Relaxed structures: amorphous SiO2/HfO2 with an oxide layer of 75% Ti and 25% Sc

Each slab has the added oxide between SiO2 below and HfO2 above. Learned potentials melted, quenched and relaxed it. DFT then relaxed only its middle, for up to 12 steps.

A slab (Hf24O111Sc2Si24Ti6), relaxed in r2SCAN:
167
Lattice="10.5 0 0 0 10.5 0 0 0 29" pbc="T T F"
O 8.124 0.929 5.279
O 7.974 6.078 5.423
O 9.106 3.44 5.479
O 7.489 8.835 5.496
O 5.513 0.102 5.592
O 0.269 1.223 5.551
Si 9.298 1.867 5.917
Si 7.098 10.354 5.94
O 2.879 0.58 6.091
O 4.642 2.486 6.183
Si 8.251 4.642 6.201
O 5.643 7.14 6.216
Si 7.268 7.373 6.176
O 6.774 4.021 6.401
O 4.247 4.987 6.438
O 1.047 9.253 6.355
Si 1.318 0.357 6.471
Si 4.408 0.924 6.475
O 2.831 7.26 6.535
Si 5.257 3.793 6.87
Si 4.265 6.544 6.858
Si 1.547 7.996 7.261
O 9.171 1.807 7.537
O 0.276 7.023 7.544
O 7.22 0.104 7.552
O 9.016 5.047 7.59
O 8.074 7.434 7.61
O 1.049 0.831 8.008
O 4.71 0.629 8.065
Si 9.333 6.546 8.164
O 5.75 8.758 8.369
O 5.366 3.629 8.482
O 4.401 6.579 8.48
Si 6.03 10.327 8.606
Si 10.263 1.562 8.689
O 2.059 8.61 8.669
O 2.837 3.448 9.042
O 0.211 3.073 9.061
Si 5.039 7.727 9.423
Si 4.34 3.591 9.69
O 9.641 6.434 9.731
Si 1.465 3.521 9.934
O 9.668 0.853 10.019
O 6.406 0.029 10.192
Si 2.336 8.673 10.229
O 3.927 8.393 10.398
O 1.247 5.011 10.489
O 6.089 7.093 10.47
O 4.43 2.281 10.621
O 4.867 4.799 10.641
O 2.146 10.221 10.643
Si 0.359 6.359 10.796
O 9.703 8.809 10.944
O 1.506 7.498 10.975
O 1.593 2.401 11.114
Si 9.644 10.3 11.279
Si 5.936 5.774 11.38
O 7.484 5.329 11.618
Si 1.829 0.906 11.678
Si 6.529 0.003 11.824
Si 4.454 2.067 12.21
O 10.111 6.035 12.213
O 8.181 0.1 12.252
O 0.39 0.395 12.329
O 5.888 1.366 12.448
O 3.175 1.123 12.616
Si 8.718 5.341 12.659
O 5.761 9.354 12.671
O 5.294 5.907 12.87
O 8.882 3.737 13.027
O 4.354 3.406 13.069
O 2.374 9.384 13.562
Si 4.919 4.688 13.885
Ti 4.261 9.261 13.939
O 8.471 6.02 14.119
O 9.754 8.857 14.109
Ti 8.609 10.479 14.346
Ti 7.91 3.386 14.495
Ti 0.926 9.806 14.506
O 7.487 1.624 14.627
O 6.296 4.16 14.617
O 10.073 0.746 14.788
O 3.844 5.111 14.962
O 4.123 7.846 14.956
O 4.654 0.023 15.142
Hf 9.859 7.081 15.112
O 0.761 5.599 15.598
O 1.544 2.974 15.674
O 1.12 8.239 15.776
O 7.743 9.888 15.84
Sc 2.898 6.519 15.856
O 1.704 0.188 16.002
Sc 6.113 1.006 16.034
O 8.96 3.742 15.985
Ti 2.655 1.79 16.416
O 4.424 2.404 16.413
Ti 0.242 4.026 16.426
O 9.044 7.501 16.756
O 6.784 2.397 17.575
O 3.328 5.2 17.588
O 3.131 7.785 17.617
Hf 1.448 9.204 17.573
O 6.363 7.783 17.745
Hf 8.091 8.974 17.734
O 10.008 9.925 17.839
O 6.246 10.351 17.784
O 10.06 2.431 17.935
Hf 4.843 3.833 17.906
O 6.551 4.931 17.87
O 10.013 4.998 17.899
O 3.223 10.326 17.872
O 2.392 2.394 18.113
Hf 8.351 3.664 18.205
Hf 4.756 8.907 18.238
O 1.031 7.659 18.922
Hf 9.886 0.949 19.228
Hf 6.54 1.192 19.323
O 4.81 2.351 19.329
Hf 2.98 6.306 19.254
Hf 6.552 6.407 19.291
O 8.349 7.534 19.316
Hf 3.149 1.102 19.409
Hf 10.067 6.358 19.354
O 8.16 10.267 19.619
O 1.278 0.132 19.686
O 8.234 2.294 19.686
O 4.707 5.016 19.747
O 4.718 7.535 19.664
O 8.252 5.029 19.805
O 1.325 5.231 19.87
O 4.8 10.297 19.851
O 3.011 0.99 21.444
O 6.511 0.991 21.446
O 10.011 0.983 21.447
O 3.011 6.242 21.449
O 6.51 6.243 21.451
O 10.014 6.233 21.451
O 3.012 3.716 21.645
O 6.515 3.717 21.639
O 10.013 3.707 21.642
O 3.012 8.964 21.646
O 6.511 8.964 21.644
O 10.011 8.957 21.632
Hf 1.262 4.829 21.934
Hf 4.763 4.833 21.93
Hf 8.265 4.831 21.933
Hf 1.26 10.078 21.925
Hf 4.761 10.081 21.931
Hf 8.262 10.08 21.927
Hf 3.01 2.243 23.03
Hf 6.512 2.247 23.028
Hf 10.011 2.24 23.032
Hf 3.011 7.493 23.035
Hf 6.511 7.496 23.035
Hf 10.012 7.495 23.03
O 1.26 0.948 23.398
O 8.26 0.95 23.399
O 4.758 0.953 23.401
O 1.264 6.2 23.405
O 4.76 6.202 23.403
O 8.262 6.202 23.404
O 1.259 3.389 23.462
O 4.764 3.393 23.454
O 8.262 3.392 23.459
O 1.256 8.642 23.457
O 4.762 8.644 23.463
O 8.265 8.644 23.455

A slab (Hf24O111Sc2Si24Ti6), relaxed in r2SCAN:
167
Lattice="10.5 0 0 0 10.5 0 0 0 29" pbc="T T F"
O 7.371 4.934 5.399
O 4.651 5.591 5.37
O 1.428 1.684 5.646
O 9.384 2.866 5.64
O 2.756 3.813 5.607
O 6.246 7.569 5.585
O 9.777 0.232 5.91
Si 6.162 5.963 5.888
O 4.251 1.66 6.072
Si 10.389 1.69 6.214
Si 8.045 3.649 6.227
Si 3.29 5.213 6.189
O 2.093 6.323 6.201
O 6.211 10.37 6.211
Si 2.782 2.344 6.294
O 6.855 2.518 6.25
O 8.3 8.687 6.359
O 0.492 8.458 6.548
Si 6.706 8.83 6.531
Si 5.757 1.38 6.686
Si 9.676 9.382 6.794
Si 1.117 7.121 7.24
O 6.214 5.723 7.493
O 8.59 4.231 7.667
O 3.717 4.89 7.719
O 10.267 6.33 7.726
O 10.495 1.789 7.846
O 2.528 2.356 7.913
O 6.161 8.542 8.028
O 5.701 1.542 8.298
O 9.468 9.701 8.364
O 0.676 4.146 8.53
Si 9.78 4.975 8.492
Si 5.046 5.304 8.525
O 2.06 7.514 8.511
Si 1.121 2.605 8.687
O 5.6 4.041 9.338
O 4.616 6.473 9.509
Si 5.977 2.514 9.563
Si 6.489 8.848 9.581
O 7.55 2.352 9.921
Si 10.017 9.778 9.888
O 7.199 10.258 9.916
O 9.233 5.125 9.981
Si 1.669 7.87 10.042
O 1.076 9.386 9.972
O 7.392 7.602 10.152
O 9.585 0.765 10.309
O 1.251 2.393 10.325
O 5.104 8.873 10.386
Si 8.014 0.972 10.611
O 0.652 6.752 10.599
Si 4.443 7.45 10.78
O 5.203 2.081 10.939
O 2.897 7.811 11.05
O 9.38 8.857 11.059
Si 10.142 5.66 11.208
Si 8.281 7.772 11.504
Si 0.848 2.846 11.86
O 0.45 4.441 11.892
O 5.074 6.766 12.05
O 9.045 6.462 12.105
O 7.758 1.027 12.22
Si 5.162 2.822 12.373
O 10.092 2.034 12.453
O 3.929 3.909 12.529
O 7.327 8.356 12.655
O 6.407 3.763 12.871
O 1.926 2.499 13.026
Si 8.875 1.492 13.314
Sc 4.713 5.588 13.492
O 4.763 1.768 13.592
Ti 3.238 2.969 14.198
Si 6.888 8.078 14.165
O 9.061 0.3 14.433
O 8.386 2.602 14.4
O 6.034 6.741 14.588
O 3.383 6.736 14.695
O 5.775 9.141 14.688
Ti 6.66 3.548 14.788
O 4.819 4.085 15.001
O 8.252 7.941 15.026
O 0.293 6.255 15.249
O 2.361 4.378 15.302
Sc 5.054 0.55 15.507
O 3.414 1.998 15.825
Ti 1.988 6.173 15.805
Ti 8.204 1.08 15.884
O 6.527 2.011 15.865
O 7.342 4.704 15.9
Hf 4.679 7.714 15.93
O 3.766 9.588 16.033
Ti 9.558 7.355 16.077
O 0.249 8.659 16.288
O 7.141 10.232 16.464
Hf 3.179 3.57 17.086
O 2.832 7.434 17.149
O 5.495 6.164 17.422
O 9.225 0.895 17.469
O 1.286 2.822 17.511
O 9.22 6.102 17.543
O 1.773 5.32 17.607
O 5.128 3.474 17.74
O 5.055 0.638 17.753
O 8.708 3.451 17.788
Hf 6.836 4.498 17.844
O 5.378 8.606 17.8
O 1.746 0.126 17.858
O 8.63 8.658 17.851
Hf 10.449 9.729 17.939
Hf 10.477 4.308 18.131
Hf 3.553 9.735 18.055
Ti 6.962 9.563 18.228
O 3.246 2.9 19.103
Hf 2.028 6.822 19.142
O 0.303 8.115 19.134
Hf 1.625 1.684 19.242
Hf 5.092 1.986 19.227
Hf 5.265 7.045 19.237
Hf 8.707 1.928 19.256
Hf 8.861 7.133 19.273
O 6.918 2.912 19.398
O 7.128 5.672 19.547
O 3.483 8.246 19.467
O 7.176 0.354 19.55
O 10.469 2.957 19.637
O 7.024 8.177 19.583
O 10.406 0.391 19.71
O 3.5 0.485 19.747
O 0.067 5.642 19.693
O 3.633 5.704 19.698
O 5.289 1.55 21.344
O 1.794 1.551 21.35
O 8.798 1.553 21.342
O 1.795 6.8 21.346
O 5.292 6.801 21.346
O 8.796 6.803 21.343
O 1.793 4.278 21.54
O 5.29 4.279 21.535
O 8.792 4.281 21.536
O 1.795 9.526 21.538
O 5.291 9.529 21.542
O 8.794 9.533 21.538
Hf 0.046 0.149 21.831
Hf 3.542 0.147 21.835
Hf 7.042 0.146 21.829
Hf 0.042 5.397 21.829
Hf 3.541 5.398 21.831
Hf 7.041 5.398 21.829
Hf 1.792 2.813 22.931
Hf 5.29 2.812 22.925
Hf 8.792 2.811 22.924
Hf 1.793 8.062 22.929
Hf 5.292 8.062 22.93
Hf 8.794 8.065 22.926
O 0.043 1.523 23.301
O 3.543 1.524 23.304
O 7.043 1.523 23.295
O 0.043 6.774 23.298
O 3.542 6.773 23.301
O 7.044 6.773 23.298
O 0.04 3.964 23.355
O 3.542 3.965 23.357
O 7.039 3.962 23.351
O 0.043 9.216 23.355
O 3.541 9.214 23.362
O 7.043 9.214 23.355

A slab (Hf24O111Sc2Si24Ti6), relaxed in r2SCAN:
167
Lattice="10.5 0 0 0 10.5 0 0 0 29" pbc="T T F"
O 0.847 8.879 5.209
O 0.932 1.259 5.424
O 0.265 6.257 5.535
O 2.784 7.264 5.551
Si 1.23 7.497 5.979
O 1.045 3.868 6.129
Si 0.783 10.255 6.06
O 8.918 4.305 6.198
O 5.348 8.243 6.161
O 4.71 5.647 6.289
Si 10.377 4.962 6.442
Si 4.135 7.156 6.408
Si 1.398 2.364 6.553
O 9.794 10.191 6.656
O 8.168 1.87 6.779
O 4.761 0.127 6.945
O 2.973 2.084 6.855
O 6.418 3.913 6.976
O 2.071 10.156 7.078
Si 7.937 3.423 7.153
Si 5.804 9.42 7.229
O 7.31 9.97 7.161
Si 8.584 0.428 7.403
Si 3.33 0.616 7.484
Si 5.347 4.935 7.604
O 1.03 7.616 7.608
O 0.608 2.029 7.934
O 10.328 5.417 8.005
O 3.703 7.353 7.967
O 4.253 4.157 8.514
O 5.888 6.121 8.626
O 8.192 3.64 8.726
O 5.713 8.797 8.733
Si 0.256 6.779 8.773
O 9.165 0.664 8.925
Si 4.938 7.411 9.023
O 3.46 0.611 9.092
Si 10.464 1.56 9.345
O 9.516 7.628 9.424
O 1.222 6.266 9.95
Si 4.098 3.674 10.096
O 1.077 0.758 10.215
Si 2.641 1.199 10.334
O 2.717 2.825 10.265
O 10.029 2.828 10.268
Si 8.47 3.272 10.266
O 4.461 7.46 10.536
O 5.24 2.619 10.6
O 7.673 1.992 10.794
Si 9.074 7.844 10.981
O 4.026 4.96 11.1
O 7.98 4.419 11.295
O 8.511 9.316 11.333
O 7.881 6.86 11.466
O 3.393 0.557 11.608
Si 1.033 6.293 11.56
Si 6.315 1.953 11.662
Si 3.9 6.477 11.676
O 10.352 7.369 11.865
O 6.421 0.371 12.13
O 2.409 6.921 12.107
O 0.821 4.868 12.235
Si 7.909 5.568 12.426
Si 7.556 9.797 12.585
O 6.186 2.772 13.036
O 4.704 6.754 13.013
Si 3.097 0.261 13.158
O 6.64 8.592 13.152
O 1.613 0.799 13.415
O 9.048 5.199 13.491
O 9.88 2.238 13.578
O 3.404 9.196 13.605
O 6.858 5.948 13.683
Si 5.94 7.328 13.842
O 8.614 10.191 13.781
Hf 0.17 3.987 13.903
Ti 10.391 0.565 13.974
O 0.496 9.01 14.022
O 4.142 0.931 14.2
Sc 5.574 2.369 14.814
O 1.921 3.766 14.811
Ti 1.985 8.211 14.769
O 2.737 6.523 14.94
O 5.469 7.906 15.316
Ti 4.49 9.685 15.312
Ti 8.302 5.41 15.396
O 8.433 7.245 15.388
Sc 9.541 8.795 15.487
O 4.574 3.914 15.657
O 7.095 3.918 15.673
O 9.883 4.639 15.687
Ti 3.007 4.858 15.667
O 10.424 0.447 15.789
O 5.738 0.461 15.902
O 2.832 9.404 15.96
O 0.718 7.731 16.137
O 7.463 5.864 17.343
Hf 6.166 4.022 17.419
O 2.311 4.924 17.411
O 7.265 2.087 17.571
O 4.678 9.18 17.634
O 9.738 9.233 17.628
O 7.143 9.286 17.63
Hf 0.439 0.648 17.739
O 4.88 5.763 17.65
O 4.813 2.346 17.769
O 9.997 2.523 17.788
Hf 6.055 7.508 17.82
Hf 5.967 0.548 17.948
O 1.913 1.989 18.034
O 10.371 5.731 18.093
Hf 0.628 7.708 18.101
Ti 0.728 3.959 18.297
O 1.673 9.66 18.48
Hf 3.447 5.618 19.115
O 2.299 7.304 19.09
Hf 8.48 2.299 19.175
Hf 3.453 2.396 19.213
O 7.39 4.079 19.162
Hf 8.604 5.744 19.164
Hf 3.433 9.091 19.199
Hf 8.427 9.288 19.218
O 7.377 7.44 19.353
O 7.297 0.511 19.542
O 9.871 0.538 19.548
O 4.378 0.49 19.578
O 2.033 4.025 19.62
O 4.738 7.468 19.608
O 4.632 4.034 19.695
O 9.869 3.986 19.737
O 9.851 7.628 19.704
O 3.465 2.265 21.327
O 8.712 2.263 21.324
O 3.46 5.757 21.329
O 8.709 5.757 21.331
O 3.463 9.256 21.331
O 8.711 9.254 21.329
O 0.738 2.26 21.524
O 5.989 2.258 21.519
O 0.735 5.759 21.533
O 5.986 5.757 21.526
O 0.737 9.256 21.527
O 5.987 9.257 21.524
Hf 4.875 0.508 21.813
Hf 10.126 0.508 21.811
Hf 4.872 4.007 21.812
Hf 10.122 4.008 21.816
Hf 4.872 7.506 21.813
Hf 10.123 7.508 21.819
Hf 2.21 2.259 22.911
Hf 7.459 2.259 22.908
Hf 2.208 5.757 22.916
Hf 7.457 5.756 22.914
Hf 2.208 9.256 22.915
Hf 7.457 9.256 22.912
O 1.062 0.509 23.337
O 3.503 0.51 23.283
O 6.312 0.51 23.337
O 8.751 0.51 23.278
O 1.06 4.006 23.343
O 3.501 4.007 23.286
O 6.31 4.006 23.337
O 8.751 4.007 23.288
O 1.06 7.51 23.347
O 3.5 7.507 23.284
O 6.309 7.508 23.34
O 8.75 7.508 23.289
